Y2MoCo2 (Immm)

Y2MoCo2 was modelled from Y2TaCo2 (Immm; itself a constructed crystal) by replacing Ta by Mo.

How was it computed?
VASP relaxed the cell in r2SCAN, with PBE PAW potentials (Co, Y_sv, Mo_sv), a 500 eV cutoff, Gaussian smearing of 0.1 eV. A copy was also relaxed with PBEsol (VASP), the machine-learned potential PET-OMat-S and BEEF-vdW (VASP).

Computing times, on virtual CPUs of a shared Intel Xeon server
Method | k-points | One run
r2SCAN (VASP) | 12×12×12 | 4.9 min on 16 CPUs
PBEsol (VASP) | 12×12×12 | 1.9 min on 8 CPUs
BEEF-vdW (VASP) | 12×12×12 | 1.9 min on 6 CPUs
PET-OMat-S | n/a | under 1 s on 1 CPU
One run is the wall time to compute the 5-atom cell from scratch, at fixed geometry with those k-points, plus any analysis of its bands, orbitals and charges, which differs between methods.

The properties listed below are for a state with no moment on Co. BEEF-vdW is a GGA with nonlocal correlation for dispersion forces, fitted with surface chemistry in mind. The density of states is a broadened average over interpolated bands, and can be 20% or more from the value at the Fermi level itself.

Where are the atoms?
The crystal is orthorhombic (Immm). Its primitive cell in fractional coordinates:
a, b, c = 5.553, 5.553, 5.553 Å; α, β, γ = 139.07°, 122.13°, 73.3°
Co 0.2573 0 0.2573
Co 0.7427 0 0.7427
Y 0.2998 0.2998 0
Y 0.7002 0.7002 0
Mo 0 0.5 0.5

What does the calculation predict?
Property | Method and value
Formation energy (eV/atom) | r2SCAN gives −0.011, PBEsol gives −0.125, PET-OMat-S gives −0.117, BEEF-vdW gives −0.112
Volume per atom (Å³) | r2SCAN gives 18.59, PBEsol gives 17.98, PET-OMat-S gives 18.78, BEEF-vdW gives 18.88
Bulk modulus (GPa) | PET-OMat-S gives 103
Density of states at E_F (states/eV per atom) | r2SCAN gives 0.81, PBEsol gives 0.87, BEEF-vdW gives 0.93

It has no band gap in r2SCAN, and the states at the Fermi level are mainly Co d and Mo d.

What is known of its stability?
At 0 K, PET-OMat-S finds no imaginary vibration in a supercell of 40 atoms.